Relaxed structures from a DFT study of an O vacancy near the interface of Al2O3 on cation-terminated In0.5Ga0.5As(001)

They can include metastable forms and reference structures, such as a clean host or a free molecule. Learned potentials proposed many of the starting structures, and made any amorphous part.

A reaction's end (Al58As48Ga28H4In28O97, charge +2), relaxed in r2SCAN:
263
Lattice="11.849 0 0 0 11.7451 0 0.4268 0.5867 31.418" pbc="T T T"
In 6.551 5.611 0.037
In 0.49 0.072 0.109
Ga 9.09 3.095 0.085
O 7.922 10.606 0.126
Ga 2.683 3.288 0.24
In 11.445 6.597 0.307
In 6.157 0.053 0.443
Ga 2.939 9.16 0.894
Ga 9.002 9.272 0.857
As 4.395 4.735 1.51
As 7.657 1.804 1.665
As 10.262 4.688 1.652
As 7.555 7.471 1.747
As 1.706 1.668 1.837
As 1.565 7.466 1.855
As 10.566 10.773 1.909
As 4.455 10.637 2.014
In 0.071 3.225 3.121
In 5.94 3.276 3.081
Ga 9.042 0.377 3.236
Ga 3.131 6.082 3.197
Ga 8.906 6.076 3.241
In 6.031 8.971 3.291
In 0.107 9.118 3.343
Ga 3.039 0.358 3.403
As 1.712 4.641 4.639
As 7.661 10.555 4.636
As 4.484 1.816 4.731
As 10.334 1.856 4.719
As 7.54 4.645 4.694
As 4.36 7.605 4.734
As 10.31 7.581 4.687
As 1.712 10.567 4.802
In 6.066 0.268 6.137
In 0.125 6.144 6.111
Ga 8.982 9.098 6.143
In 11.917 0.336 6.167
Ga 3.063 3.237 6.167
Ga 8.95 3.257 6.178
In 6.007 6.161 6.172
Ga 3.055 9.101 6.226
As 1.691 1.784 7.646
As 7.619 1.767 7.64
As 4.406 4.707 7.647
As 10.353 4.716 7.618
As 1.669 7.627 7.641
As 7.604 7.658 7.634
As 4.438 10.587 7.64
As 10.329 10.585 7.623
Ga 3.058 0.307 9.087
Ga 8.986 0.317 9.094
In 6.026 3.25 9.092
In 11.928 3.245 9.108
Ga 3.044 6.175 9.083
Ga 9.01 6.203 9.063
In 6.001 9.114 9.117
In 11.917 9.114 9.084
As 7.648 4.745 10.54
As 4.425 1.786 10.557
As 10.345 1.776 10.604
As 1.668 4.751 10.568
As 4.391 7.622 10.578
As 10.349 7.644 10.591
As 1.664 10.586 10.554
As 7.612 10.603 10.556
In 6.056 0.361 12.02
Ga 3.053 3.279 11.961
Ga 9.004 3.314 12.028
In 6.072 6.212 12.013
Ga 2.986 9.082 11.991
Ga 8.959 9.131 11.993
In 11.941 0.293 12.066
In 11.966 6.207 12.088
As 4.482 4.701 13.437
As 4.389 10.565 13.358
As 1.693 1.859 13.453
As 7.649 1.861 13.507
As 7.603 7.722 13.528
As 10.296 10.542 13.508
As 10.336 4.787 13.577
As 1.636 7.72 13.639
Ga 3.049 0.284 14.755
Ga 9.006 0.353 14.915
Ga 3.158 6.188 14.852
In 6.02 9.286 14.908
In 5.936 3.186 15
In 11.89 3.221 14.985
Ga 9.001 6.337 15.031
In 11.658 9.023 15.155
As 1.534 10.745 16.221
As 4.565 1.387 16.349
As 1.994 4.524 16.254
As 7.688 4.645 16.375
As 4.474 7.749 16.428
As 7.379 10.949 16.444
As 10.464 1.62 16.465
As 10.215 7.537 16.893
Ga 2.761 9.153 17.517
Ga 3.141 2.773 17.624
In 6.357 6.432 17.633
Ga 8.778 9.41 17.555
Ga 9.09 3.112 17.785
In 0.472 0.518 18.105
O 1.516 7.891 18.221
In 1.594 5.849 18.324
In 6.076 0.587 18.506
O 8.049 1.842 18.69
O 1.642 2.206 18.664
H 9.904 3.985 18.78
O 4.369 3.358 18.903
O 2.573 10.048 19.162
O 8.548 10.212 19.299
H 9.311 6.346 19.507
O 4.081 0.777 19.569
O 3.403 5.921 19.606
O 6.083 6.059 19.71
Al 1.14 8.704 19.741
Al 4.78 4.814 19.77
O 11.334 9.369 19.848
O 5.577 10.36 19.784
O 0.826 4.713 19.897
O 11.56 11.836 20.001
Al 3.846 10.848 20.128
Al 1.247 3.023 20.168
H 9.025 6.269 20.191
Al 10.131 10.707 20.165
Al 8.252 1.726 20.427
O 6.49 1.442 20.641
Al 4.452 2.227 20.592
O 12.012 7.214 20.64
Al 7.13 10.01 20.556
O 11.511 2.587 20.829
O 2.407 8.351 20.986
O 9.437 0.563 21.118
O 5.386 3.797 21.085
Al 3.164 6.823 21.079
O 2.782 3.098 21.162
O 8.632 3.265 21.336
Al 0.468 5.676 21.314
Al 6.272 6.822 21.342
O 7.208 8.344 21.279
Al 10.973 8.459 21.443
O 9.561 9.711 21.572
Al 11.431 0.921 21.67
O 3.153 10.693 21.833
Al 10.36 3.389 21.944
Al 6.944 3.798 21.954
O 4.628 6.883 22.001
O 7.265 11.12 21.956
O 4.434 1.19 22.14
O 2.142 5.727 22.097
O 10.965 5.021 22.249
O 1.299 1.045 22.33
O 7.021 5.54 22.34
Al 6.144 0.771 22.4
O 9.889 7.447 22.491
O 0.381 9.13 22.537
Al 2.202 9.29 22.51
Al 2.858 4.11 22.625
Al 8.485 8.566 22.631
Al 2.937 0.473 22.774
Al 9.055 11.291 22.79
O 10.937 11.452 22.991
O 6.721 2.472 23.058
O 10.972 2.312 23.218
O 4.205 4.688 23.577
Al 10.251 6.104 23.57
O 1.458 3.765 23.667
O 2.939 8.11 23.658
Al 1.023 2.035 23.828
Al 3.81 6.536 23.8
O 8.85 1.009 23.853
O 7.598 7.671 23.912
O 8.699 9.883 23.851
Al 11.857 10.259 23.882
Al 7.231 5.987 24.086
O 1.822 10.327 24.144
O 8.938 5.154 24.231
O 2.791 1.375 24.313
O 6.203 12.102 24.263
Al 7.355 1.667 24.471
O 11.757 6.399 24.472
O 5.299 6.717 24.736
Al 1.122 5.132 24.814
Al 10.266 1.601 24.886
Al 2.438 8.968 25.143
O 12.057 1.342 25.204
Al 5.002 4.635 25.229
O 6.769 4.659 25.152
O 2.67 5.846 25.205
Al 8.19 8.882 25.208
O 11.063 9.541 25.276
O 6.366 9.49 25.408
O 9.506 7.51 25.57
Al 8.533 4.072 25.687
O 10.251 3.309 25.766
Al 11.427 7.778 25.778
Al 6.069 11.186 25.79
Al 3.688 1.446 25.864
O 7.862 2.425 25.922
O 4.599 3.013 25.932
Al 5.42 8.101 25.911
O 1.284 8.266 26.245
O 3.76 8.674 26.25
O 9.73 12.181 26.248
O 1.026 4.273 26.349
O 4.554 11.761 26.437
Al 10.284 10.468 26.742
Al 0.729 0.993 26.832
O 8.606 9.634 26.776
O 4.525 5.325 26.905
O 2.382 1.451 27.091
Al 11.396 3.612 27.118
Al 2.632 5.037 27.058
O 11.158 6.519 27.082
Al 9.392 6.593 27.084
O 6.588 7.401 27.081
O 12.092 11.129 27.102
O 8.687 4.999 27.219
O 6.93 11.997 27.156
Al 8.44 1.227 27.339
Al 2.624 8.035 27.642
Al 4.862 3.615 27.73
O 11.531 2.002 27.86
O 1.928 6.391 27.992
Al 7.632 8.769 28.1
O 3.115 3.743 28.214
Al 5.596 6.293 28.157
O 10.844 9.374 28.218
Al 5.442 12.04 28.342
O 4.918 2.022 28.41
O 8.654 2.625 28.456
O 6.238 4.581 28.484
Al 12.12 6.144 28.489
O 8.875 7.4 28.499
O 4.175 7.498 28.46
O 6.057 9.651 28.452
Al 12.235 10.333 28.643
Al 3.086 1.883 28.742
Al 7.975 4.188 28.717
O 11.734 4.434 28.706
O 1.984 9.461 28.714
O 9.264 12.011 28.795
O 3.727 11.834 29.1
Al 10.642 1.276 29.256
Al 10.009 8.42 29.49
Al 5.204 8.521 29.469
O 8.455 9.456 29.556
O 6.232 7.09 29.746
O 11.448 7.136 29.709
Al 3.046 10.428 29.783
Al 8.109 11.126 29.794
O 11.783 11.675 29.756
O 6.544 11.981 29.812
O 1.713 2.058 29.893
Al 0.639 3.47 30.034
O 8.329 4.713 30.42
O 10.883 2.601 30.548
O 4.199 9.346 30.616
H 4.136 3.211 30.68
O 1.503 4.598 31.049
O 10.491 8.801 31.193
O 2.173 10.76 31.265

A reaction's end (Al58As48Ga28H4In28O97, charge +2), relaxed in HSE06:
263
Lattice="11.849 0 0 0 11.7451 0 0.4268 0.5867 31.418" pbc="T T T"
In 0.504 0.066 0.121
Ga 9.076 3.099 0.079
In 6.524 5.616 0.051
O 7.901 10.594 0.126
Ga 2.676 3.287 0.24
In 11.43 6.599 0.315
In 6.156 0.045 0.45
Ga 2.94 9.16 0.88
Ga 8.984 9.263 0.851
As 4.394 4.728 1.524
As 7.647 1.802 1.667
As 10.256 4.686 1.655
As 1.696 1.674 1.844
As 7.54 7.466 1.759
As 1.553 7.476 1.853
As 10.558 10.768 1.902
As 4.455 10.634 2.018
In 0.062 3.229 3.129
In 5.942 3.274 3.09
Ga 9.038 0.38 3.235
Ga 3.12 6.089 3.198
Ga 8.904 6.077 3.248
In 6.026 8.975 3.302
In 0.101 9.124 3.344
Ga 3.037 0.361 3.406
As 1.696 4.653 4.644
As 7.65 10.564 4.642
As 4.481 1.823 4.734
As 10.329 1.861 4.724
As 7.529 4.651 4.7
As 4.353 7.611 4.739
As 10.31 7.588 4.689
As 1.699 10.575 4.804
In 6.06 0.282 6.142
In 0.115 6.155 6.123
Ga 8.979 9.106 6.145
In 11.912 0.345 6.17
Ga 3.056 3.25 6.168
Ga 8.944 3.265 6.186
In 5.999 6.17 6.175
Ga 3.047 9.111 6.231
As 1.678 1.798 7.645
As 10.338 4.733 7.63
As 1.658 7.64 7.65
As 7.591 7.669 7.633
As 4.433 10.605 7.642
As 10.326 10.594 7.624
As 7.606 1.78 7.65
As 4.403 4.719 7.651
Ga 3.049 0.328 9.092
Ga 8.979 0.323 9.097
In 6.021 3.272 9.101
In 11.922 3.264 9.105
Ga 3.043 6.19 9.092
Ga 8.986 6.218 9.082
In 6.004 9.139 9.111
In 11.911 9.13 9.09
As 4.423 1.807 10.561
As 10.341 1.791 10.593
As 1.65 4.771 10.568
As 7.614 4.77 10.573
As 4.406 7.651 10.572
As 10.331 7.674 10.594
As 1.65 10.61 10.558
As 7.598 10.62 10.569
In 6.051 0.386 12.027
Ga 3.044 3.302 11.961
Ga 8.993 3.312 12.022
Ga 2.996 9.109 11.978
Ga 8.943 9.149 12.019
In 11.919 0.311 12.068
In 11.945 6.238 12.074
In 6.052 6.259 12.057
As 1.698 1.855 13.44
As 4.406 10.579 13.367
As 7.632 1.879 13.517
As 4.402 4.777 13.453
As 10.358 4.765 13.549
As 10.268 10.589 13.529
As 1.637 7.746 13.593
As 7.608 7.75 13.589
Ga 3.058 0.296 14.756
In 5.953 3.312 14.923
Ga 3.069 6.231 14.926
Ga 8.97 0.381 14.97
In 11.98 3.275 14.968
Ga 8.999 6.253 15.005
In 5.971 9.293 14.969
In 11.754 9.11 15.077
As 4.501 1.608 16.276
As 1.544 10.803 16.261
As 10.45 1.738 16.438
As 1.805 4.718 16.411
As 7.602 4.747 16.403
As 4.44 7.728 16.452
As 7.386 10.931 16.494
As 10.296 7.59 16.728
Ga 2.693 9.091 17.488
Ga 3.083 2.973 17.631
Ga 9.088 3.272 17.748
Ga 8.616 9.226 17.673
In 6.395 6.583 17.751
In 0.399 0.623 18.062
In 0.381 6.095 18.084
O 1.441 7.892 18.219
H 7.401 8.103 18.196
In 6.112 0.968 18.312
O 8.055 2.018 18.693
O 1.656 2.23 18.653
H 9.939 4.194 18.699
O 4.439 3.262 18.913
H 5.431 9.349 19.209
O 2.604 9.972 19.166
O 8.56 10.217 19.33
O 4.212 0.666 19.561
O 3.528 5.841 19.614
Al 1.156 8.702 19.741
O 0.735 4.777 19.784
Al 4.844 4.757 19.769
O 6.19 5.972 19.763
O 11.372 9.414 19.914
O 5.522 9.998 19.916
O 11.54 11.883 19.962
Al 1.238 3.117 20.104
Al 10.147 10.729 20.176
Al 3.78 10.821 20.156
Al 8.263 1.737 20.421
O 6.525 1.387 20.607
Al 4.444 2.185 20.579
O 11.9 7.188 20.553
Al 7.284 9.934 20.633
O 11.543 2.606 20.827
Al 3.185 6.749 21
O 2.369 8.272 20.995
O 9.419 0.549 21.107
O 2.765 3.094 21.127
O 5.41 3.725 21.096
O 8.654 3.262 21.342
Al 0.459 5.677 21.258
O 7.251 8.271 21.317
Al 6.273 6.767 21.373
Al 10.959 8.452 21.444
O 9.507 9.687 21.557
Al 11.463 0.932 21.658
O 3.123 10.655 21.833
Al 10.383 3.385 21.944
Al 6.957 3.774 21.963
O 2.11 5.703 22.042
O 4.621 6.898 22.005
O 7.234 11.082 21.965
O 4.428 1.136 22.122
O 10.982 5.016 22.245
O 1.31 1.023 22.346
Al 6.15 0.756 22.388
O 7.013 5.502 22.386
O 9.902 7.428 22.504
Al 2.189 9.227 22.506
Al 2.848 4.114 22.589
O 0.372 9.063 22.557
Al 8.496 8.513 22.677
Al 2.931 0.432 22.8
Al 9.073 11.266 22.79
O 10.956 11.406 22.924
O 6.755 2.421 23.037
O 10.98 2.292 23.207
O 4.195 4.694 23.549
Al 10.271 6.081 23.575
O 1.475 3.752 23.665
O 2.939 8.091 23.664
Al 1.036 2.027 23.827
Al 3.833 6.537 23.765
O 8.885 0.967 23.859
O 8.712 9.857 23.853
Al 11.863 10.237 23.865
O 7.602 7.649 23.957
Al 7.245 5.963 24.114
O 1.826 10.306 24.12
O 2.801 1.352 24.322
O 8.95 5.152 24.253
O 6.218 12.085 24.263
Al 7.387 1.63 24.456
O 11.764 6.383 24.486
O 5.298 6.704 24.743
Al 1.143 5.124 24.806
Al 10.268 1.611 24.91
Al 2.442 8.955 25.136
O 12.058 1.344 25.201
O 6.762 4.645 25.168
Al 4.983 4.666 25.224
O 2.691 5.83 25.198
Al 8.198 8.88 25.23
O 11.078 9.547 25.276
O 6.374 9.492 25.423
O 9.522 7.521 25.587
Al 8.539 4.068 25.706
O 10.265 3.316 25.777
Al 11.433 7.775 25.782
Al 6.077 11.19 25.803
Al 3.693 1.464 25.874
O 7.9 2.408 25.886
O 4.575 3.043 25.931
Al 5.426 8.098 25.914
O 1.291 8.268 26.242
O 3.766 8.682 26.239
O 1.034 4.282 26.347
O 9.744 12.188 26.269
O 4.571 11.79 26.445
Al 10.303 10.472 26.741
Al 0.731 1.005 26.831
O 8.622 9.647 26.78
O 4.522 5.346 26.913
O 2.382 1.461 27.093
Al 11.413 3.625 27.123
Al 2.634 5.05 27.053
O 11.164 6.527 27.093
Al 9.401 6.603 27.095
O 6.594 7.409 27.086
O 12.101 11.142 27.102
O 8.685 5.015 27.225
O 6.94 12.01 27.163
Al 8.449 1.24 27.349
Al 2.635 8.047 27.636
Al 4.852 3.642 27.725
O 11.54 2.013 27.862
O 1.938 6.405 27.988
Al 7.649 8.783 28.105
O 3.11 3.76 28.213
Al 5.595 6.309 28.161
O 10.862 9.387 28.219
Al 5.45 12.083 28.344
O 4.914 2.052 28.405
O 8.599 2.65 28.432
O 6.224 4.604 28.488
Al 12.133 6.155 28.494
O 8.885 7.415 28.506
O 4.183 7.52 28.452
O 6.085 9.652 28.467
Al 0.405 10.343 28.637
Al 3.085 1.905 28.741
Al 7.954 4.209 28.721
O 11.748 4.445 28.707
O 2.003 9.482 28.702
O 9.269 12.054 28.822
O 3.742 11.857 29.097
Al 10.679 1.271 29.265
Al 10.024 8.433 29.488
Al 5.214 8.53 29.466
O 8.483 9.483 29.544
O 11.471 7.152 29.714
O 6.22 7.091 29.759
Al 3.064 10.447 29.771
Al 8.106 11.144 29.791
O 11.807 11.676 29.759
O 6.545 12.005 29.816
O 1.712 2.065 29.893
Al 0.64 3.475 30.036
O 8.307 4.719 30.429
O 10.876 2.614 30.538
O 4.205 9.358 30.606
H 4.135 3.209 30.679
O 1.5 4.595 31.054
O 10.476 8.785 31.2
O 2.191 10.774 31.252

A reaction's end (Al58As48Ga28H4In28O97, charge +2), relaxed in HSE06:
263
Lattice="11.849 0 0 0 11.7451 0 0.4268 0.5867 31.418" pbc="T T T"
In 6.521 5.612 0.046
In 0.501 0.068 0.115
Ga 9.073 3.098 0.076
O 7.893 10.588 0.124
Ga 2.671 3.282 0.236
In 11.424 6.595 0.309
In 6.15 0.039 0.448
Ga 8.978 9.259 0.848
Ga 2.936 9.155 0.876
As 4.393 4.717 1.522
As 7.645 1.794 1.664
As 10.255 4.681 1.654
As 1.696 1.666 1.843
As 1.551 7.467 1.847
As 7.538 7.457 1.759
As 10.557 10.759 1.898
As 4.453 10.624 2.019
In 0.059 3.22 3.126
In 5.939 3.261 3.087
Ga 9.036 0.369 3.23
Ga 3.117 6.078 3.192
Ga 8.901 6.067 3.247
In 6.023 8.962 3.301
In 0.098 9.113 3.34
Ga 3.034 0.349 3.405
As 1.696 4.639 4.642
As 7.651 10.549 4.64
As 4.481 1.808 4.736
As 10.329 1.846 4.721
As 7.529 4.635 4.699
As 4.352 7.595 4.736
As 10.31 7.575 4.69
As 1.698 10.559 4.802
In 6.058 0.261 6.142
In 0.114 6.138 6.121
Ga 8.978 9.09 6.144
In 11.91 0.328 6.166
Ga 3.054 3.233 6.168
Ga 8.943 3.247 6.182
In 5.993 6.149 6.17
Ga 3.047 9.092 6.228
As 1.677 1.777 7.644
As 7.609 1.757 7.648
As 10.341 4.709 7.628
As 1.661 7.618 7.649
As 7.588 7.646 7.627
As 4.435 10.579 7.644
As 10.329 10.576 7.627
As 4.401 4.699 7.656
Ga 3.051 0.305 9.087
Ga 8.982 0.303 9.099
In 6.02 3.242 9.098
In 11.922 3.239 9.106
Ga 3.038 6.168 9.097
Ga 8.982 6.194 9.07
In 5.999 9.103 9.112
In 11.918 9.111 9.088
As 4.423 1.778 10.559
As 10.345 1.768 10.603
As 1.649 4.742 10.575
As 7.616 4.743 10.566
As 4.402 7.619 10.588
As 10.334 7.643 10.579
As 1.659 10.587 10.561
As 7.6 10.587 10.561
In 6.043 0.34 12.016
Ga 3.044 3.269 11.965
Ga 8.99 3.293 12.023
Ga 3.001 9.091 11.992
Ga 8.958 9.121 12
In 11.934 0.289 12.073
In 6.036 6.197 12.06
In 11.929 6.204 12.071
As 4.407 10.557 13.398
As 1.706 1.831 13.454
As 7.628 1.84 13.494
As 4.411 4.707 13.48
As 10.283 10.55 13.519
As 10.35 4.742 13.574
As 1.616 7.718 13.584
As 7.614 7.706 13.554
Ga 3.078 0.299 14.796
Ga 8.999 0.371 14.931
Ga 3.041 6.188 14.89
In 6.037 9.262 14.942
In 5.93 3.184 14.958
In 11.984 3.25 14.986
Ga 8.967 6.237 15.01
In 11.756 9.085 15.096
As 1.555 10.779 16.269
As 4.532 1.493 16.386
As 10.475 1.679 16.435
As 7.626 4.64 16.384
As 1.812 4.697 16.417
As 4.41 7.731 16.37
As 7.397 10.944 16.468
As 10.269 7.561 16.78
Ga 2.74 9.105 17.518
In 6.081 6.249 17.625
Ga 8.868 9.465 17.615
Ga 3.096 2.936 17.651
Ga 9.091 3.152 17.783
In 0.441 0.593 18.095
In 0.447 6.105 18.128
O 1.465 7.915 18.225
H 6.759 8.498 18.346
In 6.055 0.638 18.529
O 8.092 1.887 18.706
O 1.627 2.253 18.65
H 9.919 4.12 18.703
H 7.241 8.073 18.75
O 4.401 3.328 18.932
O 2.635 9.992 19.176
O 8.609 10.254 19.323
O 4.079 0.756 19.587
O 3.501 5.887 19.615
O 6.157 5.974 19.727
Al 1.187 8.756 19.736
O 0.739 4.788 19.803
Al 4.788 4.777 19.84
O 5.614 10.366 19.799
O 11.389 9.43 19.89
O 11.569 11.896 19.991
Al 1.226 3.123 20.115
Al 3.878 10.829 20.144
Al 10.173 10.752 20.21
Al 8.275 1.731 20.437
O 11.907 7.197 20.545
O 6.525 1.401 20.625
Al 4.401 2.22 20.6
Al 7.164 10.027 20.581
O 11.534 2.625 20.836
Al 3.172 6.787 21.013
O 2.364 8.303 21.004
O 9.456 0.574 21.136
O 2.751 3.129 21.14
O 5.387 3.738 21.13
O 8.649 3.274 21.34
Al 0.456 5.695 21.273
Al 6.27 6.807 21.338
O 7.223 8.335 21.268
Al 10.973 8.466 21.436
O 9.562 9.706 21.568
Al 11.461 0.958 21.684
O 3.159 10.667 21.836
Al 10.376 3.403 21.952
Al 6.955 3.789 21.963
O 4.623 6.908 21.994
O 7.288 11.118 21.982
O 4.436 1.172 22.14
O 2.108 5.729 22.058
O 1.319 1.045 22.349
O 10.979 5.033 22.252
O 7.012 5.531 22.349
Al 6.156 0.77 22.394
O 9.891 7.444 22.482
Al 2.203 9.262 22.51
Al 2.839 4.139 22.606
Al 8.492 8.558 22.633
O 0.382 9.082 22.553
Al 2.943 0.446 22.788
Al 9.079 11.287 22.799
O 6.763 2.441 23.044
O 10.965 11.435 22.961
O 10.984 2.308 23.211
O 4.192 4.713 23.556
Al 10.258 6.112 23.571
O 1.473 3.767 23.677
O 2.947 8.108 23.663
Al 1.051 2.036 23.837
Al 3.832 6.554 23.77
O 8.722 9.871 23.848
O 8.886 0.989 23.873
O 7.599 7.673 23.914
Al 11.865 10.242 23.869
Al 7.24 5.987 24.085
O 1.826 10.317 24.127
O 8.942 5.163 24.235
O 2.805 1.356 24.325
O 6.219 12.101 24.271
Al 7.386 1.648 24.465
O 11.758 6.402 24.48
O 5.301 6.723 24.739
Al 1.134 5.143 24.811
Al 10.277 1.621 24.906
O 6.762 4.664 25.143
Al 2.443 8.965 25.136
O 12.064 1.369 25.211
Al 4.988 4.672 25.221
O 2.683 5.848 25.203
Al 8.201 8.886 25.208
O 11.079 9.549 25.279
O 6.377 9.501 25.419
O 9.514 7.518 25.566
Al 8.532 4.083 25.692
O 10.258 3.327 25.774
Al 11.433 7.784 25.777
Al 6.084 11.198 25.805
Al 3.698 1.469 25.874
O 7.885 2.428 25.9
O 4.582 3.049 25.929
Al 5.426 8.111 25.914
O 1.292 8.274 26.242
O 3.766 8.693 26.242
O 9.748 12.199 26.272
O 1.026 4.298 26.351
O 4.579 11.797 26.454
Al 10.301 10.479 26.737
Al 0.735 1.014 26.836
O 8.624 9.646 26.767
O 4.524 5.352 26.907
O 2.388 1.467 27.095
Al 11.406 3.631 27.12
Al 2.633 5.06 27.05
O 11.159 6.54 27.088
Al 9.395 6.61 27.082
O 6.593 7.415 27.084
O 12.102 11.15 27.1
O 8.68 5.023 27.216
O 6.946 12.016 27.167
Al 8.451 1.251 27.348
Al 2.633 8.054 27.634
Al 4.853 3.648 27.721
O 11.541 2.023 27.866
O 1.936 6.413 27.99
Al 7.649 8.789 28.093
O 3.111 3.77 28.21
Al 5.596 6.314 28.156
O 10.861 9.396 28.217
Al 5.447 12.089 28.34
O 4.915 2.06 28.407
O 8.621 2.658 28.439
O 4.183 7.523 28.45
O 6.227 4.607 28.481
Al 12.129 6.162 28.486
O 8.884 7.42 28.497
O 6.085 9.655 28.463
Al 0.404 10.351 28.634
Al 3.087 1.913 28.742
Al 7.959 4.215 28.715
O 11.741 4.453 28.706
O 2.001 9.489 28.701
O 9.265 12.058 28.823
O 3.741 11.865 29.1
Al 10.67 1.28 29.262
Al 10.021 8.437 29.481
Al 5.215 8.534 29.463
O 8.481 9.486 29.536
O 11.469 7.156 29.709
O 6.217 7.092 29.759
Al 3.064 10.453 29.769
Al 8.101 11.146 29.786
O 11.803 11.684 29.756
O 6.541 12.008 29.815
O 1.712 2.072 29.893
Al 0.635 3.48 30.032
O 8.305 4.721 30.427
O 10.875 2.617 30.54
O 4.205 9.361 30.603
H 4.131 3.205 30.677
O 1.495 4.595 31.057
O 10.468 8.78 31.198
O 2.189 10.774 31.251
